Relaxed structures: Si0.15625Ge0.84375/Si0.8125Ge0.0625Sn0.125 on Si0.8125Ge0.0625Sn0.125(110)

Each layer is strained to the substrate's lattice, and an alloy is one quasirandom cell.

Bulk Si0.15625Ge0.84375, strained in its (110) plane (27 Ge and 5 Si atoms), relaxed in r2SCAN+rVV10:
32
Lattice="7.8956 0 0 0 11.166 0 0 0 7.9576" pbc="T T T"
Si 0.009 0.015 0.99
Ge 3.939 0.015 0.99
Ge 1.974 4.207 0.967
Ge 5.922 4.231 0.994
Si 0.005 5.58 0.991
Si 3.943 5.58 0.991
Ge 1.946 9.79 0.995
Ge 5.949 9.797 0.991
Ge 0.006 1.382 2.956
Ge 3.942 1.405 2.983
Ge 1.969 2.824 2.998
Ge 5.926 2.8 2.971
Ge 0.009 6.941 2.961
Ge 3.939 6.948 2.957
Ge 1.969 8.371 2.972
Ge 5.926 8.365 2.975
Ge 0.004 0.009 4.977
Ge 3.944 0.008 4.978
Si 1.969 4.157 5
Ge 5.926 4.177 4.974
Ge 0.031 5.557 4.979
Ge 3.917 5.557 4.979
Ge 1.973 9.754 4.974
Ge 5.922 9.76 4.977
Si 1.969 2.821 6.949
Ge 0.032 1.404 6.99
Ge 3.917 1.428 6.963
Ge 5.926 2.8 6.975
Ge 0.004 6.948 6.987
Ge 3.944 6.955 6.991
Ge 1.969 8.372 6.976
Ge 5.926 8.366 6.972

Bulk Si0.8125Ge0.0625Sn0.125, strained in its (110) plane (2 Ge, 26 Si and 4 Sn atoms), relaxed in r2SCAN+rVV10:
32
Lattice="7.8956 0 0 0 11.166 0 0 0 7.8904" pbc="T T T"
Si 5.943 4.199 1.023
Si 0.005 5.602 1.032
Si 3.951 5.583 1.015
Si 5.935 9.703 1.032
Si 1.959 9.75 1.037
Si 0.005 11.093 1.043
Si 1.966 4.319 1.122
Si 3.943 11.013 1.125
Si 5.921 2.687 2.848
Si 5.932 8.248 2.846
Si 0.03 1.404 2.923
Si 3.913 1.398 2.907
Si 1.971 2.828 2.927
Si 0.011 7.006 2.923
Si 3.932 7.007 2.922
Si 1.953 8.368 2.938
Si 1.964 4.336 4.778
Si 3.839 11.149 4.78
Si 0.087 0.06 4.887
Sn 5.937 4.2 4.912
Si 0.086 5.73 4.892
Si 3.865 5.71 4.905
Sn 5.93 9.714 4.897
Si 1.949 9.766 4.877
Sn 4.011 1.291 6.938
Sn 1.898 2.96 6.905
Si 0.012 6.963 6.943
Si 3.933 6.96 6.942
Ge 1.973 8.406 6.924
Ge 7.849 1.296 6.95
Si 6.021 2.796 7.031
Si 5.919 8.276 7.022

A superlattice of the two layers (58 Ge, 62 Si and 8 Sn atoms), relaxed in r2SCAN:
128
Lattice="7.8956 0 0 0 11.166 0 0 0 31.6961" pbc="T T T"
Ge 5.951 4.239 0.981
Si 3.968 5.634 0.956
Si 7.893 5.668 0.987
Ge 1.933 9.732 1.006
Ge 5.971 9.667 1.032
Si 7.888 11.117 0.991
Ge 3.962 11.039 1.108
Ge 1.969 4.358 1.158
Ge 7.893 1.368 2.942
Ge 3.958 1.391 3.008
Ge 1.971 2.807 3.048
Ge 5.932 2.812 2.976
Ge 3.968 6.946 2.971
Ge 7.883 6.935 3.015
Ge 1.964 8.333 2.996
Ge 5.938 8.36 3.077
Ge 0.013 0.02 4.995
Ge 3.94 0.027 5.027
Ge 5.925 4.155 5.006
Ge 0.037 5.521 5.009
Ge 3.916 5.536 4.99
Ge 1.979 9.752 4.986
Ge 5.922 9.787 5.036
Si 1.976 4.122 5.057
Ge 0.037 1.4 7.025
Ge 3.913 1.423 7.023
Si 1.972 2.816 7.014
Ge 5.926 2.788 7.014
Ge 0.007 6.937 7.01
Ge 3.944 6.946 7.006
Ge 1.97 8.369 6.997
Ge 5.929 8.361 7.006
Si 0.009 0.008 8.983
Ge 3.939 0.004 8.999
Ge 1.974 4.209 8.973
Ge 5.922 4.228 8.986
Si 0.005 5.579 8.983
Si 3.942 5.581 8.978
Ge 1.944 9.778 8.99
Ge 5.951 9.786 8.988
Ge 0.006 1.378 10.953
Ge 3.938 1.403 10.988
Ge 1.966 2.827 11.001
Ge 5.925 2.799 10.968
Ge 0.008 6.932 10.96
Ge 3.937 6.944 10.951
Ge 1.966 8.367 10.977
Ge 5.927 8.356 10.969
Ge 0 0.007 12.981
Ge 3.942 0.003 12.979
Si 1.969 4.156 13.001
Ge 5.922 4.174 12.976
Ge 0.028 5.563 12.99
Ge 3.916 5.563 12.983
Ge 1.97 9.742 12.992
Ge 5.92 9.751 12.964
Si 1.972 2.813 14.942
Ge 0.023 1.402 15
Ge 3.917 1.399 14.981
Ge 5.916 2.813 14.991
Ge 3.949 6.944 15.016
Ge 7.886 6.945 15.014
Ge 1.969 8.374 15.02
Ge 5.918 8.396 14.982
Si 1.971 4.175 16.866
Si 5.914 4.194 16.95
Si 1.971 9.807 16.942
Si 5.915 9.827 16.908
Si 3.921 11.157 16.924
Si 0.011 5.515 16.951
Si 3.925 5.525 16.965
Si 0.018 11.152 16.956
Si 5.921 8.259 18.656
Si 0.035 1.416 18.849
Si 3.899 1.416 18.8
Si 5.917 2.679 18.756
Si 1.966 2.837 18.8
Si 0.024 7.011 18.779
Si 3.911 7.011 18.815
Si 1.958 8.398 18.825
Si 1.956 4.374 20.631
Si 3.844 11.128 20.642
Si 0.081 0.05 20.785
Sn 5.938 4.225 20.794
Si 3.865 5.734 20.802
Si 0.079 5.767 20.772
Sn 5.934 9.685 20.753
Si 1.945 9.764 20.774
Sn 4.015 1.295 22.791
Ge 7.845 1.302 22.834
Sn 1.898 2.967 22.751
Si 0.01 6.972 22.832
Si 3.932 6.968 22.838
Ge 1.972 8.409 22.816
Si 6.021 2.808 22.907
Si 5.918 8.281 22.903
Si 5.942 4.203 24.793
Si 0.005 5.601 24.798
Si 3.95 5.583 24.788
Si 5.933 9.715 24.798
Si 1.96 9.762 24.805
Si 0.005 11.101 24.815
Si 1.967 4.314 24.877
Si 3.943 11.027 24.88
Si 5.922 2.69 26.614
Si 5.932 8.257 26.613
Si 0.03 1.409 26.689
Si 3.915 1.402 26.669
Si 1.972 2.827 26.692
Si 0.012 7.013 26.682
Si 3.933 7.009 26.688
Si 1.956 8.372 26.695
Si 1.963 4.335 28.547
Si 3.84 11.153 28.543
Si 0.092 0.063 28.647
Si 0.089 5.727 28.642
Si 1.951 9.775 28.623
Sn 5.942 4.203 28.675
Si 3.865 5.704 28.663
Sn 5.933 9.721 28.673
Ge 1.974 8.402 30.646
Sn 4.007 1.32 30.689
Ge 7.86 1.299 30.706
Sn 1.892 2.98 30.698
Si 0.025 6.965 30.681
Si 3.93 6.968 30.683
Si 6.034 2.784 30.784
Si 5.927 8.246 30.776
